Relaxed structures from a DFT study of Si2Cl6 adsorbed on TiN(111), with a full layer of O in the places of the next N, and H on one O in three

They can include metastable forms and reference structures, such as a clean host or a free molecule. Learned potentials proposed many of the starting structures, and made any amorphous part.

A slab (Cl6H4N36O24Si2Ti48), relaxed in r2SCAN+rVV10 with the first 48 atoms held:
120
Lattice="10.3475 0 0 -5.1737 8.9612 0 0 0 31" pbc="T T F"
O 1.725 0 5
O 6.898 0 5
O -0.862 1.494 5
O 4.311 1.494 5
O 1.725 2.987 5
O 6.898 2.987 5
O -0.862 4.481 5
O 4.311 4.481 5
O -3.449 5.974 5
O 1.725 5.974 5
O -0.862 7.468 5
O 4.311 7.468 5
Ti 3.449 0 5.95
Ti 8.623 0 5.95
Ti 0.862 1.494 5.95
Ti 6.036 1.494 5.95
Ti -1.725 2.987 5.95
Ti 3.449 2.987 5.95
Ti 0.862 4.481 5.95
Ti 6.036 4.481 5.95
Ti -1.725 5.974 5.95
Ti 3.449 5.974 5.95
Ti -4.311 7.468 5.95
Ti 0.862 7.468 5.95
N 0 0 7.17
N 5.174 0 7.17
N 2.587 1.494 7.17
N 7.761 1.494 7.17
N 0 2.987 7.17
N 5.174 2.987 7.17
N -2.587 4.481 7.17
N 2.587 4.481 7.17
N 0 5.974 7.17
N 5.174 5.974 7.17
N -2.587 7.468 7.17
N 2.587 7.468 7.17
Ti 1.725 0 8.389
Ti 6.898 0 8.389
Ti -0.862 1.494 8.389
Ti 4.311 1.494 8.389
Ti 1.725 2.987 8.389
Ti 6.898 2.987 8.389
Ti -0.862 4.481 8.389
Ti 4.311 4.481 8.389
Ti -3.449 5.974 8.389
Ti 1.725 5.974 8.389
Ti -0.862 7.468 8.389
Ti 4.311 7.468 8.389
N 0.86 1.498 9.615
N 6.034 1.498 9.616
N -1.721 2.988 9.616
N 3.453 2.988 9.616
N 0.86 4.477 9.614
N 6.034 4.477 9.614
N -1.726 5.978 9.616
N 3.448 5.978 9.616
N -4.307 7.468 9.616
N 0.867 7.468 9.616
N -1.727 8.957 9.613
N 3.447 8.958 9.613
Ti 5.173 0 10.838
Ti 2.587 1.493 10.837
Ti 7.76 1.493 10.838
Ti 2.586 4.481 10.838
Ti 7.76 4.48 10.84
Ti -0.001 5.974 10.839
Ti 5.173 5.974 10.839
Ti 5.173 8.96 10.837
Ti 0.001 2.989 10.857
Ti 5.175 2.989 10.857
Ti -2.585 7.469 10.856
Ti 2.589 7.47 10.856
N -0.859 1.502 12.067
N 4.316 1.502 12.068
N 1.712 2.988 12.068
N 6.885 2.987 12.07
N -0.856 4.47 12.071
N 4.318 4.47 12.07
N -3.444 5.981 12.069
N 1.73 5.983 12.069
N -0.875 7.467 12.07
N 4.299 7.468 12.069
N -3.443 8.95 12.067
N 1.731 8.95 12.069
Ti 0.901 1.426 13.246
Ti 3.368 2.986 13.249
Ti 5.958 7.468 13.248
Ti 3.489 0.069 13.255
Ti 8.665 0.071 13.256
Ti 6.076 1.425 13.25
Ti 8.543 2.988 13.251
Ti 0.902 4.551 13.259
Ti 6.077 4.55 13.26
Ti -1.684 5.905 13.256
Ti 3.49 5.905 13.25
Ti 0.783 7.467 13.251
O 2.581 1.488 14.269
O 7.757 1.49 14.271
O 2.585 4.48 14.27
O 7.758 4.477 14.274
O 0 5.971 14.274
O 5.172 5.969 14.27
O -5.172 8.96 14.269
O 0 8.957 14.269
O -0.002 2.984 14.381
O 5.168 2.982 14.388
O -2.589 7.466 14.382
O 2.589 7.467 14.387
H 0.006 2.96 15.345
H -2.606 7.483 15.347
H 5.154 2.969 15.351
H 2.594 7.468 15.35
Cl 9.194 1.228 17.132
Cl 2.11 3.143 17.132
Cl 3.794 0.279 17.154
Cl 5.698 7.321 17.165
Si 0.3 0.165 18.081
Si 2.335 1.356 18.079
Cl 2.904 1.705 20.001
Cl 4.889 8.806 20.005

A slab (Cl6H4N36O24Si2Ti48), relaxed in r2SCAN+rVV10 with the first 48 atoms held:
120
Lattice="10.3475 0 0 -5.1737 8.9612 0 0 0 31" pbc="T T F"
O 1.725 0 5
O 6.898 0 5
O -0.862 1.494 5
O 4.311 1.494 5
O 1.725 2.987 5
O 6.898 2.987 5
O -0.862 4.481 5
O 4.311 4.481 5
O -3.449 5.974 5
O 1.725 5.974 5
O -0.862 7.468 5
O 4.311 7.468 5
Ti 3.449 0 5.95
Ti 8.623 0 5.95
Ti 0.862 1.494 5.95
Ti 6.036 1.494 5.95
Ti -1.725 2.987 5.95
Ti 3.449 2.987 5.95
Ti 0.862 4.481 5.95
Ti 6.036 4.481 5.95
Ti -1.725 5.974 5.95
Ti 3.449 5.974 5.95
Ti -4.311 7.468 5.95
Ti 0.862 7.468 5.95
N 0 0 7.17
N 5.174 0 7.17
N 2.587 1.494 7.17
N 7.761 1.494 7.17
N 0 2.987 7.17
N 5.174 2.987 7.17
N -2.587 4.481 7.17
N 2.587 4.481 7.17
N 0 5.974 7.17
N 5.174 5.974 7.17
N -2.587 7.468 7.17
N 2.587 7.468 7.17
Ti 1.725 0 8.389
Ti 6.898 0 8.389
Ti -0.862 1.494 8.389
Ti 4.311 1.494 8.389
Ti 1.725 2.987 8.389
Ti 6.898 2.987 8.389
Ti -0.862 4.481 8.389
Ti 4.311 4.481 8.389
Ti -3.449 5.974 8.389
Ti 1.725 5.974 8.389
Ti -0.862 7.468 8.389
Ti 4.311 7.468 8.389
N 0.861 1.497 9.616
N 6.034 1.498 9.616
N -1.72 2.987 9.616
N 3.453 2.988 9.616
N 0.86 4.477 9.614
N 6.034 4.477 9.614
N -1.726 5.978 9.616
N 3.447 5.978 9.616
N -4.308 7.468 9.615
N 0.866 7.468 9.616
N -1.726 8.958 9.613
N 3.447 8.957 9.614
Ti 2.586 1.493 10.838
Ti 7.76 1.492 10.838
Ti -2.586 4.478 10.837
Ti 2.586 4.479 10.838
Ti -0.001 5.973 10.838
Ti 5.172 5.974 10.837
Ti 0 8.96 10.838
Ti 5.173 8.96 10.838
Ti 0.002 2.989 10.858
Ti 5.175 2.989 10.857
Ti -2.586 7.47 10.857
Ti 2.588 7.47 10.858
N -0.858 1.501 12.069
N 4.316 1.501 12.068
N 1.712 2.986 12.07
N 6.886 2.987 12.069
N -0.855 4.468 12.07
N 4.318 4.47 12.069
N -3.445 5.982 12.066
N 1.729 5.982 12.069
N -0.875 7.467 12.069
N 4.297 7.467 12.07
N 1.731 8.95 12.07
N -3.443 8.95 12.069
Ti 3.37 2.987 13.25
Ti -1.683 5.904 13.249
Ti 5.955 7.468 13.248
Ti 3.489 0.07 13.257
Ti 8.663 0.07 13.257
Ti 0.904 1.423 13.251
Ti 6.076 1.425 13.25
Ti 8.542 2.988 13.252
Ti 0.904 4.55 13.257
Ti 6.078 4.553 13.257
Ti 3.49 5.904 13.252
Ti 0.78 7.469 13.251
O 2.587 1.488 14.274
O 7.761 1.49 14.274
O 2.584 4.478 14.275
O 7.759 4.478 14.272
O 0 5.97 14.273
O 5.173 5.971 14.272
O -0.005 8.959 14.273
O 5.171 8.958 14.274
O 0 2.983 14.387
O 5.175 2.989 14.37
O -2.592 7.458 14.367
O 2.583 7.465 14.387
H -0.003 2.977 15.35
H 5.174 2.99 15.334
H -2.606 7.443 15.331
H 2.578 7.461 15.35
Cl 6.257 1.513 17.226
Cl 3.389 3.144 17.233
Cl -0.78 7.207 17.204
Cl -3.649 8.835 17.23
Si 4.475 1.712 18.193
Si -1.862 8.625 18.186
Cl 4.812 2.295 20.113
Cl -2.189 8.02 20.1

A slab (Cl6H4N36O24Si2Ti48), relaxed in r2SCAN+rVV10 with the first 48 atoms held:
120
Lattice="10.3475 0 0 -5.1737 8.9612 0 0 0 31" pbc="T T F"
O 1.725 0 5
O 6.898 0 5
O -0.862 1.494 5
O 4.311 1.494 5
O 1.725 2.987 5
O 6.898 2.987 5
O -0.862 4.481 5
O 4.311 4.481 5
O -3.449 5.974 5
O 1.725 5.974 5
O -0.862 7.468 5
O 4.311 7.468 5
Ti 3.449 0 5.95
Ti 8.623 0 5.95
Ti 0.862 1.494 5.95
Ti 6.036 1.494 5.95
Ti -1.725 2.987 5.95
Ti 3.449 2.987 5.95
Ti 0.862 4.481 5.95
Ti 6.036 4.481 5.95
Ti -1.725 5.974 5.95
Ti 3.449 5.974 5.95
Ti -4.311 7.468 5.95
Ti 0.862 7.468 5.95
N 0 0 7.17
N 5.174 0 7.17
N 2.587 1.494 7.17
N 7.761 1.494 7.17
N 0 2.987 7.17
N 5.174 2.987 7.17
N -2.587 4.481 7.17
N 2.587 4.481 7.17
N 0 5.974 7.17
N 5.174 5.974 7.17
N -2.587 7.468 7.17
N 2.587 7.468 7.17
Ti 1.725 0 8.389
Ti 6.898 0 8.389
Ti -0.862 1.494 8.389
Ti 4.311 1.494 8.389
Ti 1.725 2.987 8.389
Ti 6.898 2.987 8.389
Ti -0.862 4.481 8.389
Ti 4.311 4.481 8.389
Ti -3.449 5.974 8.389
Ti 1.725 5.974 8.389
Ti -0.862 7.468 8.389
Ti 4.311 7.468 8.389
N 3.447 0.001 9.617
N 0.866 1.497 9.619
N 6.035 1.497 9.615
N -1.717 2.987 9.615
N 3.452 2.984 9.62
N 0.86 4.478 9.612
N 6.031 4.474 9.614
N -1.728 5.982 9.614
N 3.444 5.974 9.617
N -4.308 7.467 9.613
N 0.865 7.473 9.617
N 3.452 8.958 9.615
Ti 0.014 0.001 10.848
Ti 2.586 1.494 10.839
Ti 7.755 1.489 10.827
Ti -2.586 4.479 10.824
Ti 2.582 4.467 10.846
Ti -0.002 5.971 10.827
Ti 5.17 5.977 10.823
Ti 2.589 7.472 10.846
Ti 5.166 0.01 10.851
Ti 0.014 2.985 10.861
Ti 5.17 2.982 10.865
Ti -2.588 7.482 10.867
N -0.853 1.5 12.063
N 4.313 1.501 12.081
N 1.717 2.981 12.08
N 6.889 2.985 12.065
N -0.856 4.471 12.062
N 4.315 4.472 12.063
N -3.445 5.98 12.059
N 1.728 5.985 12.065
N -0.873 7.468 12.064
N 4.296 7.465 12.066
N -3.441 8.957 12.075
N 1.732 8.952 12.071
Ti 3.484 0.026 13.249
Ti 0.877 1.438 13.247
Ti 3.408 3.007 13.244
Ti 5.963 7.463 13.244
Ti 8.668 0.063 13.263
Ti 6.082 1.433 13.269
Ti 8.553 2.995 13.253
Ti 0.901 4.548 13.259
Ti 6.078 4.544 13.259
Ti -1.686 5.912 13.26
Ti 3.486 5.906 13.263
Ti 0.784 7.479 13.258
O 7.774 1.493 14.243
O -2.587 4.479 14.249
O 2.572 4.49 14.242
O 0.001 5.965 14.241
O 5.165 8.954 14.241
O 5.172 0.005 14.261
O -0.01 2.993 14.348
O 5.206 2.993 14.332
O 5.171 5.968 14.251
O -2.582 7.437 14.328
O 2.58 7.468 14.388
O 2.606 1.481 14.624
H 0.089 2.933 15.326
H 5.036 3.071 15.312
H -2.74 7.542 15.31
H 2.549 7.478 15.355
Si 2.687 1.436 16.34
Cl 3.806 3.358 16.8
Cl -3.581 8.456 16.8
Cl 6.4 1.172 17.09
Cl 0.965 2.419 17.119
Cl -0.386 7.32 17.084
Si 4.532 0.373 17.407
Cl 4.072 0.63 19.381

A slab (Cl6H4N36O24Si2Ti48), relaxed in r2SCAN+rVV10 with the first 48 atoms held:
120
Lattice="10.3475 0 0 -5.1737 8.9612 0 0 0 31" pbc="T T F"
O 1.725 0 5
O 6.898 0 5
O -0.862 1.494 5
O 4.311 1.494 5
O 1.725 2.987 5
O 6.898 2.987 5
O -0.862 4.481 5
O 4.311 4.481 5
O -3.449 5.974 5
O 1.725 5.974 5
O -0.862 7.468 5
O 4.311 7.468 5
Ti 3.449 0 5.95
Ti 8.623 0 5.95
Ti 0.862 1.494 5.95
Ti 6.036 1.494 5.95
Ti -1.725 2.987 5.95
Ti 3.449 2.987 5.95
Ti 0.862 4.481 5.95
Ti 6.036 4.481 5.95
Ti -1.725 5.974 5.95
Ti 3.449 5.974 5.95
Ti -4.311 7.468 5.95
Ti 0.862 7.468 5.95
N 0 0 7.17
N 5.174 0 7.17
N 2.587 1.494 7.17
N 7.761 1.494 7.17
N 0 2.987 7.17
N 5.174 2.987 7.17
N -2.587 4.481 7.17
N 2.587 4.481 7.17
N 0 5.974 7.17
N 5.174 5.974 7.17
N -2.587 7.468 7.17
N 2.587 7.468 7.17
Ti 1.725 0 8.389
Ti 6.898 0 8.389
Ti -0.862 1.494 8.389
Ti 4.311 1.494 8.389
Ti 1.725 2.987 8.389
Ti 6.898 2.987 8.389
Ti -0.862 4.481 8.389
Ti 4.311 4.481 8.389
Ti -3.449 5.974 8.389
Ti 1.725 5.974 8.389
Ti -0.862 7.468 8.389
Ti 4.311 7.468 8.389
N 0.861 1.498 9.616
N 6.034 1.497 9.616
N -1.72 2.988 9.616
N 3.453 2.988 9.616
N 0.86 4.477 9.614
N 6.034 4.477 9.613
N -1.726 5.978 9.616
N 3.448 5.978 9.616
N -4.307 7.468 9.616
N 0.867 7.468 9.616
N -1.727 8.957 9.614
N 3.447 8.958 9.613
Ti 2.586 1.492 10.838
Ti 7.76 1.493 10.838
Ti 2.586 4.48 10.838
Ti 7.76 4.48 10.838
Ti -0.001 5.974 10.84
Ti 5.173 5.973 10.838
Ti -5.174 8.96 10.838
Ti -0.001 8.96 10.838
Ti 0.002 2.989 10.857
Ti 5.176 2.989 10.855
Ti -2.585 7.47 10.857
Ti 2.588 7.47 10.857
N -0.857 1.501 12.068
N 4.317 1.501 12.067
N 1.712 2.988 12.069
N 6.885 2.987 12.069
N -0.855 4.47 12.07
N 4.318 4.469 12.068
N -3.443 5.982 12.069
N 1.729 5.982 12.069
N -0.875 7.467 12.071
N 4.299 7.469 12.069
N 1.731 8.95 12.07
N -3.442 8.95 12.069
Ti 0.903 1.425 13.25
Ti 6.076 1.424 13.249
Ti 3.369 2.989 13.249
Ti 8.545 2.988 13.248
Ti 3.488 5.906 13.247
Ti 5.957 7.47 13.248
Ti 3.491 0.069 13.256
Ti 8.665 0.071 13.259
Ti 0.905 4.551 13.262
Ti 6.079 4.55 13.256
Ti -1.684 5.904 13.254
Ti 0.782 7.468 13.253
O 10.346 -0.001 14.275
O 2.591 1.491 14.267
O 7.757 1.49 14.268
O 2.588 4.478 14.273
O 7.758 4.476 14.274
O -0.001 5.971 14.273
O 5.173 5.969 14.269
O -0.002 8.96 14.273
O 0 2.985 14.377
O 5.172 2.984 14.385
O -2.591 7.466 14.388
O 2.586 7.465 14.384
H -0.027 2.962 15.341
H 5.166 2.982 15.347
H 2.599 7.454 15.348
H -2.602 7.462 15.351
Cl 4.699 7.007 17.064
Cl 1.637 1.478 17.238
Cl 8.762 2.201 17.256
Si -0.072 1.363 18.334
Si 4.601 8.093 18.781
Cl 2.726 7.973 19.564
Cl 0.151 2.363 20.092
Cl 5.956 7.364 20.113

A slab (Cl6H4N36O24Si2Ti48), relaxed in rev-vdW-DF2 with the first 48 atoms held:
120
Lattice="10.362 0 0 -5.181 8.9737 0 0 0 31.0434" pbc="T T F"
O 1.727 0 5.007
O 6.908 0 5.007
O -0.863 1.496 5.007
O 4.317 1.496 5.007
O 1.727 2.991 5.007
O 6.908 2.991 5.007
O -0.863 4.487 5.007
O 4.317 4.487 5.007
O -3.454 5.982 5.007
O 1.727 5.982 5.007
O -0.863 7.479 5.007
O 4.317 7.479 5.007
Ti 3.454 0 5.958
Ti 8.635 0 5.958
Ti 0.863 1.496 5.958
Ti 6.045 1.496 5.958
Ti -1.727 2.991 5.958
Ti 3.454 2.991 5.958
Ti 0.863 4.487 5.958
Ti 6.045 4.487 5.958
Ti -1.727 5.982 5.958
Ti 3.454 5.982 5.958
Ti -4.317 7.479 5.958
Ti 0.863 7.479 5.958
N 0 0 7.18
N 5.181 0 7.18
N 2.591 1.496 7.18
N 7.772 1.496 7.18
N 0 2.991 7.18
N 5.181 2.991 7.18
N -2.591 4.487 7.18
N 2.591 4.487 7.18
N 0 5.982 7.18
N 5.181 5.982 7.18
N -2.591 7.479 7.18
N 2.591 7.479 7.18
Ti 1.727 0 8.401
Ti 6.908 0 8.401
Ti -0.863 1.496 8.401
Ti 4.317 1.496 8.401
Ti 1.727 2.991 8.401
Ti 6.908 2.991 8.401
Ti -0.863 4.487 8.401
Ti 4.317 4.487 8.401
Ti -3.454 5.982 8.401
Ti 1.727 5.982 8.401
Ti -0.863 7.479 8.401
Ti 4.317 7.479 8.401
N 0.862 1.5 9.628
N 6.043 1.5 9.629
N -1.723 2.992 9.629
N 3.459 2.993 9.629
N 0.862 4.484 9.627
N 6.043 4.484 9.628
N -1.728 5.986 9.629
N 3.453 5.987 9.629
N -4.313 7.479 9.629
N 0.868 7.479 9.629
N -1.729 8.97 9.627
N 3.452 8.971 9.627
Ti 0 0 10.851
Ti 5.181 0 10.853
Ti 2.591 1.496 10.852
Ti 7.771 1.496 10.853
Ti 0.001 2.994 10.871
Ti 5.182 2.993 10.872
Ti -2.59 4.487 10.854
Ti 2.591 4.487 10.853
Ti 0 5.983 10.854
Ti 5.181 5.983 10.853
Ti -2.588 7.479 10.871
Ti 2.592 7.481 10.871
N -0.859 1.505 12.081
N 4.323 1.504 12.082
N 1.715 2.993 12.082
N 6.895 2.992 12.085
N -0.857 4.477 12.085
N 4.324 4.477 12.084
N -3.448 5.99 12.084
N 1.732 5.992 12.083
N -0.875 7.478 12.085
N 4.305 7.479 12.083
N -3.447 8.963 12.081
N 1.734 8.963 12.084
Ti 3.494 0.069 13.271
Ti 8.677 0.07 13.272
Ti 0.903 1.429 13.263
Ti 6.085 1.427 13.268
Ti 3.374 2.991 13.266
Ti 8.556 2.992 13.269
Ti 0.903 4.557 13.274
Ti 6.085 4.557 13.276
Ti -1.686 5.914 13.273
Ti 3.495 5.915 13.268
Ti 0.785 7.478 13.269
Ti 5.967 7.479 13.264
O 0.003 -0.001 14.295
O 2.585 1.492 14.296
O 7.77 1.493 14.298
O 2.59 4.487 14.295
O 7.769 4.484 14.301
O 0.001 5.98 14.3
O 5.18 5.98 14.297
O 0 8.971 14.296
O -0.001 2.988 14.406
O 5.176 2.987 14.413
O -2.591 7.478 14.406
O 2.592 7.478 14.412
H 0.009 2.967 15.381
H 5.165 2.976 15.386
H -2.616 7.489 15.381
H 2.596 7.48 15.386
Cl 3.881 0.422 17.227
Cl 9.235 1.189 17.222
Cl 2.085 3.241 17.214
Cl 5.848 7.338 17.259
Si 0.379 0.178 18.177
Si 2.377 1.449 18.166
Cl 2.946 1.826 20.099
Cl 4.989 8.808 20.114

A slab (Cl6H4N36O24Si2Ti48), relaxed in vdW-DF2 with the first 48 atoms held:
120
Lattice="10.6041 0 0 -5.3021 9.1834 0 0 0 31.7688" pbc="T T F"
O 1.768 0 5.124
O 7.069 0 5.124
O -0.883 1.531 5.124
O 4.418 1.531 5.124
O 1.768 3.061 5.124
O 7.069 3.061 5.124
O -0.883 4.592 5.124
O 4.418 4.592 5.124
O -3.535 6.122 5.124
O 1.768 6.122 5.124
O -0.883 7.653 5.124
O 4.418 7.653 5.124
Ti 3.534 0 6.098
Ti 8.837 0 6.098
Ti 0.883 1.531 6.098
Ti 6.186 1.531 6.098
Ti -1.768 3.061 6.098
Ti 3.534 3.061 6.098
Ti 0.883 4.592 6.098
Ti 6.186 4.592 6.098
Ti -1.768 6.122 6.098
Ti 3.534 6.122 6.098
Ti -4.418 7.653 6.098
Ti 0.883 7.653 6.098
N 0 0 7.348
N 5.302 0 7.348
N 2.651 1.531 7.348
N 7.953 1.531 7.348
N 0 3.061 7.348
N 5.302 3.061 7.348
N -2.651 4.592 7.348
N 2.651 4.592 7.348
N 0 6.122 7.348
N 5.302 6.122 7.348
N -2.651 7.653 7.348
N 2.651 7.653 7.348
Ti 1.768 0 8.597
Ti 7.069 0 8.597
Ti -0.883 1.531 8.597
Ti 4.418 1.531 8.597
Ti 1.768 3.061 8.597
Ti 7.069 3.061 8.597
Ti -0.883 4.592 8.597
Ti 4.418 4.592 8.597
Ti -3.535 6.122 8.597
Ti 1.768 6.122 8.597
Ti -0.883 7.653 8.597
Ti 4.418 7.653 8.597
N 0.882 1.536 9.851
N 6.184 1.536 9.852
N -1.763 3.062 9.852
N 3.54 3.062 9.852
N 0.881 4.588 9.851
N 6.183 4.588 9.851
N -1.769 6.127 9.852
N 3.533 6.127 9.852
N -4.413 7.653 9.852
N 0.889 7.654 9.853
N -1.769 9.179 9.85
N 3.532 9.179 9.85
Ti 5.302 0 11.098
Ti 2.65 1.53 11.096
Ti 7.952 1.53 11.098
Ti 0.002 3.064 11.131
Ti 5.304 3.064 11.131
Ti -2.651 4.591 11.099
Ti 2.651 4.591 11.098
Ti -0.001 6.122 11.099
Ti 5.301 6.122 11.098
Ti -2.649 7.654 11.13
Ti 2.653 7.656 11.131
Ti -5.302 9.182 11.096
N -0.881 1.538 12.363
N 4.423 1.537 12.364
N 1.757 3.062 12.364
N 7.058 3.061 12.367
N -0.878 4.583 12.367
N 4.424 4.582 12.366
N -3.53 6.128 12.365
N 1.772 6.13 12.366
N -0.894 7.652 12.366
N 4.407 7.653 12.365
N -3.529 9.174 12.362
N 1.773 9.174 12.366
Ti 3.581 0.08 13.583
Ti 8.886 0.082 13.585
Ti 0.93 1.453 13.573
Ti 6.234 1.451 13.582
Ti 3.442 3.061 13.578
Ti 8.746 3.063 13.581
Ti 0.93 4.673 13.588
Ti 6.233 4.673 13.589
Ti -1.72 6.043 13.585
Ti 3.582 6.042 13.582
Ti 0.792 7.654 13.582
Ti 6.096 7.654 13.575
O 0.003 0 14.604
O 2.646 1.525 14.604
O 7.951 1.528 14.607
O 2.65 4.59 14.607
O 7.95 4.589 14.61
O 0 6.12 14.61
O 5.301 6.119 14.606
O -0.001 9.181 14.606
O -0.001 3.059 14.72
O 5.297 3.057 14.727
O -2.653 7.651 14.72
O 2.653 7.653 14.727
H 0.003 3.042 15.691
H 5.287 3.05 15.698
H -2.663 7.66 15.692
H 2.656 7.653 15.698
Cl 3.837 0.24 17.612
Cl 9.408 1.249 17.593
Cl 2.153 3.172 17.595
Cl 5.79 7.501 17.608
Si 0.279 0.152 18.553
Si 2.356 1.345 18.554
Cl 2.943 1.691 20.511
Cl 4.984 9.001 20.508
